Relaxed surfaces of HfPdAs (P-62m)

Miller indices refer to the conventional cell with roughly a = 6.6 Å, c = 3.9 Å. A slab's termination, or an adsorbate's site, needn't be the most stable one. Unless it was free, the lattice is the bulk crystal's, which may come from another functional.

A (11-21) slab (15 As, 15 Hf and 15 Pd atoms), relaxed in r2SCAN with the first 13 atoms held:
45
Lattice="7.7662 0 0 -0.8923 7.7148 0 0 0 26.4742" pbc="T T F"
As 5.877 0.785 11.325
As 0.105 5.928 11.325
As 3.988 4.475 12.6
Pd 2.224 2.496 12.679
Hf 0.27 0.303 13.095
Pd 6.518 5 13.197
Pd 4.218 7.049 13.197
Hf 5.15 2.269 13.627
Hf 1.663 5.377 13.627
As 2.991 0.451 13.875
As 0.105 3.023 13.875
As 5.982 6.713 15.149
Pd 4.218 4.734 15.229
As 0.002 0.002 7.458
Pd 5.211 5.849 7.788
Pd 2.568 0.705 8.077
Pd 0.405 2.632 8.077
Hf 3.097 3.476 8.244
As 5.879 3.544 8.478
As 2.845 6.247 8.478
Hf 5.389 0.842 8.597
Hf 0.217 5.45 8.597
Pd 0.198 0.222 10.063
As 1.944 2.182 10.191
Hf 5.117 5.743 10.458
Pd 4.561 2.829 10.666
Pd 2.286 4.856 10.666
Hf 7.375 3.21 10.93
Hf 2.341 7.695 10.93
Hf 2.214 2.484 15.737
Pd 7.206 1.567 15.815
Pd 0.729 7.338 15.815
Hf 7.1 4.503 16.233
Hf 3.657 7.57 16.233
As 4.961 2.619 16.304
As 2.031 5.229 16.304
Pd 6.064 6.806 17.889
As 0.988 1.109 18.01
Hf 4.184 4.696 18.102
Pd 3.486 1.792 18.247
Pd 1.38 3.668 18.247
Hf 6.302 2.14 18.529
Hf 1.401 6.506 18.529
As 6.953 4.718 19.074
As 3.888 7.449 19.074

A (10-11) slab (24 As, 24 Hf and 24 Pd atoms), relaxed in r2SCAN:
72
Lattice="6.6955 0 0 0 14.0152 0 0 0 28.0242" pbc="T T F"
As 6.022 0.755 7.548
Hf 1.308 2.38 8.241
Hf 4.73 9.676 8.177
Pd 1.507 13.628 8.242
As 6.689 4.742 8.489
As 3.504 7.395 8.463
As 3.212 11.741 8.468
Pd 2.541 5.105 8.829
Pd 5.859 12.249 8.816
Hf 4.073 0.271 9.265
Hf 0.806 7.18 9.429
As 3.475 2.927 9.668
As 0.094 9.878 9.688
Pd 5.938 2.487 9.819
Pd 2.547 9.556 9.82
Hf 4.814 5.249 10.431
Hf 1.381 12.269 10.51
Pd 5.017 8.051 10.558
Pd 1.695 1.145 10.695
Hf 1.292 4.19 11.132
Hf 4.656 11.212 11.069
Pd 5.883 13.841 11.427
Pd 2.555 6.83 11.582
As 0.02 6.604 11.93
As 3.379 13.607 11.9
Hf 3.991 2.297 12.298
Hf 0.611 9.279 12.314
As 6.68 2.117 12.402
As 3.314 9.186 12.394
As 3.367 4.908 12.956
As 6.692 11.942 12.967
Pd 5.827 4.567 13.139
Pd 2.464 11.583 13.16
Hf 1.385 0.257 13.741
Hf 4.748 7.318 13.694
Pd 1.744 3.294 14.012
Pd 5.092 10.342 14.012
Hf 1.4 6.319 14.331
Hf 4.733 13.38 14.283
Pd 5.811 2.054 14.864
Pd 2.48 9.07 14.885
As 3.344 1.694 15.057
As 0.019 8.729 15.068
As 6.661 4.451 15.63
As 3.332 11.52 15.622
Hf 3.959 4.357 15.71
Hf 0.643 11.34 15.726
As 0.031 0.029 16.124
As 3.368 7.033 16.094
Pd 5.903 6.807 16.442
Pd 2.535 13.811 16.597
Hf 4.64 9.446 16.893
Hf 1.308 2.424 16.955
Pd 5.043 12.492 17.329
Hf 4.729 1.368 17.514
Pd 1.67 5.585 17.466
Hf 1.466 8.388 17.593
Pd 5.895 4.08 18.204
Pd 2.59 11.15 18.205
As 3.441 3.758 18.337
As 0.127 10.709 18.357
Hf 4.154 6.457 18.595
Hf 0.726 13.366 18.759
Pd 2.511 1.387 19.208
Pd 5.889 8.532 19.195
As 3.341 8.894 19.535
As 6.56 1.895 19.556
As 0.157 6.242 19.561
Pd 4.855 0.009 19.782
Hf 1.382 3.96 19.847
Hf 4.655 11.257 19.783
As 2.674 12.882 20.476

A (11-20) slab (24 As, 24 Hf and 24 Pd atoms), relaxed in r2SCAN with the first 26 atoms held:
72
Lattice="7.8701 0 0 3.935 11.5969 0 0 0 27.5017" pbc="T T F"
Hf 3.935 5.798 11.498
Hf 7.87 5.798 11.498
Hf 3.935 2.336 12.196
Hf 7.87 2.336 12.196
Hf 3.935 9.261 12.196
Hf 7.87 9.261 12.196
Pd 1.968 0 12.626
Pd 5.903 0 12.626
Pd 1.968 4.258 13.306
Pd 5.903 4.258 13.306
Pd 5.903 7.339 13.306
Pd 9.838 7.339 13.306
As 1.968 1.933 14.195
As 5.903 1.933 14.195
As 3.935 5.798 14.195
As 7.87 5.798 14.195
As 5.903 9.664 14.195
As 9.838 9.664 14.195
Hf 0 0 14.846
Hf 3.935 0 14.846
Hf 3.935 3.463 15.544
Hf 7.87 3.463 15.544
Hf 3.935 8.134 15.544
Hf 7.87 8.134 15.544
Pd 1.968 5.798 15.974
Pd 5.903 5.798 15.974
As 1.968 1.908 7.51
As 5.903 1.908 7.51
As 5.901 9.688 7.507
As 9.839 9.688 7.508
As 3.935 5.798 7.608
As 7.87 5.797 7.61
Hf 0 0 8.104
Hf 3.935 0.001 8.103
Hf 3.935 3.424 8.739
Hf 7.87 3.423 8.738
Hf 3.935 8.17 8.742
Hf 7.87 8.174 8.732
Pd 1.969 5.8 9.276
Pd 5.902 5.8 9.276
Pd 1.967 1.533 10.011
Pd 5.904 1.533 10.011
Pd 5.902 10.064 10.007
Pd 9.837 10.064 10.008
As 0 0.001 10.819
As 3.935 -0.001 10.815
As 1.968 3.872 10.84
As 5.902 3.872 10.84
As 5.905 7.725 10.842
As 9.836 7.725 10.842
Pd 1.905 1.438 16.611
Pd 5.964 1.437 16.611
Pd 5.364 10.228 16.687
Pd 10.376 10.228 16.687
As 1.937 3.779 17.44
As 5.933 3.778 17.439
As 5.896 7.771 17.445
As 9.844 7.771 17.445
As 7.87 10.93 17.406
Hf 3.936 5.788 18.279
Hf 7.869 5.498 18.543
Hf 3.934 2.146 18.603
Hf 7.87 1.958 18.665
Hf 7.87 8.678 18.916
Hf 3.936 9.199 18.934
Pd 2.135 0.043 18.962
Pd 5.734 0.043 18.962
Pd 2.394 4.185 19.829
Pd 5.476 4.184 19.829
Pd 5.783 6.995 19.902
Pd 9.958 6.995 19.901
As 3.935 11.469 20.345

A (10-10) slab (9 As, 9 Hf and 9 Pd atoms), relaxed in r2SCAN with the first 13 atoms held:
27
Lattice="3.935 0 0 0 6.6955 0 0 0 30.8551" pbc="T T F"
As 0 0 11.758
Hf 0 2.697 11.758
Pd 1.968 4.917 11.758
Pd 1.968 0.889 13.298
As 1.968 3.348 13.691
Hf 0 5.347 14.094
Hf 0 1.999 15.221
As 1.968 0 15.624
Pd 1.968 4.237 16.016
Pd 1.968 1.569 17.557
As 0 3.348 17.557
Hf 0 6.045 17.557
Pd 1.968 4.237 19.097
Pd 1.968 4.191 7.651
As 1.968 0.099 7.778
Hf 0 1.985 8.39
Hf 0 5.381 9.238
As 1.968 3.284 9.904
Pd 1.968 0.803 10.235
As 1.968 6.68 19.486
Hf 0 1.908 19.895
Hf 0 5.43 21.112
As 1.968 3.275 21.355
Pd 1.968 0.812 21.873
Hf 0 2.822 23.107
Pd 1.968 4.959 23.235
As 0 0.121 23.505

A (10-12) slab (36 As, 36 Hf and 36 Pd atoms), relaxed in r2SCAN:
108
Lattice="12.2463 0 0 0 13.3909 0 0 0 26.1791" pbc="T T F"
As 4.158 4.084 7.131
As 1.056 0.677 8.007
Hf 5.657 6.102 7.966
As 1.047 7.375 8.039
As 10.059 3.399 8.179
As 10.12 10.064 8.22
Pd 11.997 5.162 8.287
Pd 10.683 0.711 8.542
Hf 3.312 2.017 8.532
Pd 10.586 7.513 8.504
As 8.158 6.737 8.643
Hf 3.42 8.626 8.614
As 8.171 0.005 8.731
Hf 2.404 5.197 8.884
Hf 2.167 11.851 8.949
Pd 7.827 4.25 9.133
Pd 7.91 10.918 9.175
Pd 6.245 8.39 9.339
Pd 6.294 1.528 9.497
Hf 0.093 2.687 9.514
Hf 0.071 9.417 9.547
Pd 4.978 4.012 9.613
Pd 4.756 10.787 9.772
As 4.416 13.269 9.764
Hf 10.272 12.013 10.109
Hf 10.19 5.351 10.168
As 4.31 6.601 10.166
Hf 9.105 1.977 10.392
Hf 9.075 8.705 10.446
Pd 1.834 7.425 10.628
Pd 1.989 0.685 10.653
As 2.522 3.255 10.765
As 2.495 9.937 10.8
Hf 6.845 6.068 11.135
Hf 6.886 12.76 11.124
Pd 0.588 4.94 11.235
As 6.73 10.048 11.223
Pd 0.558 11.667 11.238
As 6.736 3.316 11.255
Pd 11.462 0.785 11.656
Pd 11.418 7.48 11.705
Hf 4.532 1.856 11.89
As 11.061 3.256 11.935
Hf 4.577 8.606 11.912
As 11.041 9.991 11.982
Hf 3.536 12.064 12.21
Hf 3.54 5.249 12.295
As 9.175 6.676 12.485
As 9.223 13.374 12.5
Pd 8.822 4.192 12.582
Pd 8.819 10.927 12.614
Pd 7.388 1.575 13.09
Hf 1.264 2.594 13.09
As 1.264 6.605 13.09
Pd 7.388 8.321 13.09
Hf 1.264 9.309 13.09
As 1.264 13.291 13.09
Pd 5.953 4.192 13.597
Pd 5.956 10.927 13.565
As 5.6 6.676 13.694
As 5.552 13.374 13.679
Hf 11.235 5.249 13.884
Hf 11.239 12.064 13.969
As 3.714 3.256 14.244
As 3.734 9.991 14.197
Hf 10.243 1.856 14.289
Hf 10.198 8.606 14.267
Pd 3.313 0.785 14.523
Pd 3.357 7.48 14.474
As 8.039 3.316 14.924
Pd 1.941 4.94 14.944
Pd 1.971 11.667 14.942
Hf 7.93 6.068 15.044
As 8.045 10.048 14.956
Hf 7.889 12.76 15.055
As 0.007 3.255 15.414
As 0.034 9.937 15.379
Pd 0.54 0.685 15.526
Pd 0.695 7.425 15.551
Hf 5.7 8.705 15.733
Hf 5.67 1.977 15.787
Hf 4.585 5.351 16.011
As 10.466 6.601 16.013
Hf 4.503 12.013 16.07
Pd 10.019 10.787 16.407
As 10.359 13.269 16.415
Pd 9.797 4.012 16.566
Hf 2.458 9.417 16.633
Pd 8.482 1.528 16.682
Hf 2.436 2.687 16.665
Pd 8.53 8.39 16.84
Pd 6.948 4.25 17.046
Pd 6.865 10.918 17.004
Hf 0.362 11.851 17.23
Hf 0.125 5.197 17.295
As 6.604 0.005 17.448
As 6.617 6.737 17.536
Pd 4.092 0.711 17.637
Hf 11.463 2.017 17.647
Hf 11.355 8.626 17.566
Pd 4.189 7.513 17.675
Pd 2.778 5.162 17.892
As 4.716 3.399 18
As 4.655 10.064 17.959
As 1.482 7.375 18.141
As 1.473 0.677 18.172
Hf 9.118 6.102 18.213
As 10.617 4.084 19.048

A (30-32) slab (24 As, 24 Hf and 24 Pd atoms), relaxed in r2SCAN with the first 32 atoms held:
72
Lattice="6.6955 0 0 0 16.5484 0 0 0 25.2264" pbc="T T F"
Pd 1.779 1.404 10.545
As 0 6.92 10.545
Hf 0.651 9.678 10.545
As 3.348 9.678 10.545
As 0 12.436 10.545
Pd 2.458 12.161 10.825
Hf 1.348 14.912 10.832
Pd 5.806 0.324 11.644
Hf 4.696 14.122 11.636
As 3.348 0.049 11.924
As 0 2.807 11.924
Hf 3.998 2.807 11.924
As 3.348 5.565 11.924
Pd 5.126 11.081 11.924
Pd 5.806 5.29 12.204
Hf 4.696 8.041 12.211
Hf 1.348 7.251 13.015
Pd 2.458 10.002 13.023
Pd 1.779 4.211 13.303
As 0 9.727 13.303
Hf 0.651 12.485 13.303
As 3.348 12.485 13.303
As 0 15.243 13.303
Hf 1.348 1.17 13.59
Pd 2.458 14.968 13.583
Hf 4.696 0.38 14.394
Pd 5.806 3.131 14.401
As 3.348 2.856 14.681
As 0 5.614 14.681
Hf 3.998 5.614 14.681
As 3.348 8.372 14.681
Pd 5.126 13.888 14.681
As 6.152 16.279 7.367
As 6.616 4.355 7.664
As 3.314 7.011 7.676
As 6.67 9.784 7.719
Pd 2.409 4.684 7.818
Hf 1.042 1.74 7.999
Hf 0.663 7.082 7.979
Pd 2.492 9.692 8.085
Hf 1.438 12.135 8.267
Pd 1.708 15.529 8.351
Hf 4.724 11.332 8.914
Pd 5.99 14.152 8.904
As 3.455 13.828 9.045
As 3.423 2.74 9.064
Pd 5.063 8.29 9.124
Hf 4.256 0.032 9.216
Hf 4.708 5.316 9.374
Pd 5.872 2.667 9.576
Pd 2.517 7.199 10.21
Hf 1.41 4.452 10.282
Hf 4.758 10.84 14.945
Pd 5.864 8.093 15.016
Pd 2.524 12.625 15.651
Hf 1.361 9.976 15.852
Hf 0.908 15.26 16.011
Pd 1.715 7.002 16.103
As 0.108 1.464 16.181
As 0.075 12.552 16.162
Pd 2.643 1.14 16.323
Hf 1.376 3.96 16.313
Pd 5.056 16.311 16.875
Hf 4.785 3.157 16.96
Pd 5.839 5.6 17.142
Hf 4.011 8.21 17.248
Hf 4.39 13.552 17.228
Pd 5.756 10.608 17.408
As 3.323 5.508 17.507
As 6.661 8.281 17.55
As 3.268 10.937 17.562
As 2.804 15.561 17.86

A (21-30) slab (30 As, 30 Hf and 30 Pd atoms), relaxed in r2SCAN with the first 30 atoms held:
90
Lattice="7.8701 0 0 0 17.7145 0 0 0 25.532" pbc="T T F"
As 1.968 16.449 11.153
As 5.903 16.449 11.153
Pd 1.968 10.973 11.301
Pd 5.903 10.973 11.301
Hf 0 0.756 11.426
Hf 3.935 0.756 11.426
Pd 1.968 6.663 11.438
Pd 5.903 6.663 11.438
Hf 0 4.288 11.457
Hf 3.935 4.288 11.457
As 0 12.653 11.883
As 3.935 12.653 11.883
As 1.968 8.857 12.614
As 5.903 8.857 12.614
Hf 0 15.202 12.766
Hf 3.935 15.202 12.766
Pd 1.968 2.61 12.911
Pd 5.903 2.61 12.911
As 1.968 5.061 13.344
As 5.903 5.061 13.344
Pd 1.968 17.299 13.493
Pd 5.903 17.299 13.493
Hf 0 7.082 13.618
Hf 3.935 7.082 13.618
Hf 0 10.615 13.649
Hf 3.935 10.615 13.649
Pd 1.968 12.989 13.63
Pd 5.903 12.989 13.63
As 0 1.265 14.075
As 3.935 1.265 14.075
As 3.935 17.666 7.527
As 0.003 0.18 7.652
As 1.961 13.907 8.256
As 5.911 13.911 8.258
Hf 3.938 2.385 8.561
As 0.005 5.422 8.643
Hf 7.869 2.708 8.686
Pd 1.447 7.557 8.841
Pd 6.424 7.553 8.841
As 1.94 10.164 8.868
As 5.933 10.164 8.866
Pd 2.417 4.621 9.094
Pd 5.466 4.62 9.109
Hf 0.003 15.664 9.149
Pd 1.999 0.304 9.234
Pd 5.874 0.293 9.231
Hf 0 12.155 9.194
Hf 3.937 12.162 9.2
Hf 3.933 15.629 9.174
As 3.937 6.525 9.696
Hf 3.937 9.007 10.354
As 1.987 2.492 10.452
As 5.883 2.478 10.453
Hf 7.868 8.865 10.522
Pd 1.96 13.992 10.782
Pd 5.91 13.992 10.784
As 1.967 15.188 14.748
As 5.903 15.187 14.75
Hf 0.055 3.877 14.94
Hf 3.872 3.872 14.955
Pd 1.946 8.831 15.13
Pd 5.912 8.817 15.117
As 1.97 11.319 15.437
As 5.901 11.314 15.437
Pd 1.968 6.03 15.646
Pd 1.968 1.701 15.659
Pd 5.9 1.819 15.743
Pd 5.903 5.95 15.766
Hf 3.975 16.92 15.944
Hf 7.829 16.917 15.949
Hf 3.94 13.484 16.056
Hf 7.866 13.485 16.06
As 3.961 7.695 16.461
As 7.836 7.705 16.505
Hf 3.942 10.323 17.185
Hf 7.862 10.329 17.188
Pd 1.973 15.2 17.241
As 5.906 3.883 17.271
Pd 5.897 15.267 17.278
Hf 0.23 2.124 17.646
Hf 0.333 5.249 17.587
Hf 3.608 5.249 17.587
As 1.969 0.006 17.662
As 5.902 0.176 17.719
Hf 3.71 2.122 17.653
Pd 1.972 12.485 17.691
Pd 5.898 12.53 17.692
Pd 1.973 10.121 18.945
As 1.97 3.696 19.015
Pd 5.896 10.181 18.968

A (0001) slab (18 As, 18 Hf and 18 Pd atoms), relaxed in r2SCAN:
54
Lattice="6.6955 0 0 0 11.5969 0 0 0 26.8051" pbc="T T F"
As 3.281 9.688 7.667
As 6.627 7.598 7.752
Pd 2.596 7.224 8.133
Pd 5.835 10.076 8.207
Pd 1.506 11.566 8.385
As 6.027 1.318 8.468
As 2.718 4.622 8.572
Hf 1.477 2.446 9.643
Hf 4.888 3.549 9.624
Hf 4.685 7.975 9.554
Hf 1.36 9.2 9.599
Hf 4 11.496 9.588
Hf 0.64 5.894 9.654
Pd 5.996 1.387 11.183
Pd 2.643 4.435 11.285
As 3.486 1.961 11.421
Pd 5.09 5.831 11.428
Pd 5.897 10.094 11.399
Pd 1.766 11.581 11.379
As 0.117 3.9 11.535
As 3.415 9.624 11.526
Pd 2.549 7.282 11.562
As 0.04 7.737 11.579
As 0.085 0.022 13.33
Hf 4.07 0.001 13.342
Hf 1.461 2.379 13.295
Hf 4.772 3.44 13.311
Hf 0.722 5.8 13.463
As 3.433 5.82 13.475
Hf 4.809 8.177 13.511
Hf 1.424 9.239 13.495
Pd 5.896 1.483 15.243
As 3.387 1.939 15.226
As 0.067 3.825 15.279
As 3.465 9.698 15.27
Pd 1.742 0.032 15.377
Pd 2.549 4.295 15.406
Pd 5.114 5.783 15.426
As 0.138 7.759 15.384
Pd 5.991 10.234 15.52
Pd 2.649 7.186 15.622
Hf 3.987 0.096 17.151
Hf 4.707 3.402 17.207
Hf 0.652 5.698 17.218
Hf 4.825 8.245 17.162
Hf 1.54 9.348 17.181
Hf 1.338 2.177 17.251
As 6.066 10.421 18.233
As 2.679 7.116 18.337
Pd 4.854 5.767 18.42
Pd 2.487 4.277 18.598
Pd 5.943 1.425 18.672
As 3.279 1.799 19.053
As 6.629 3.889 19.138
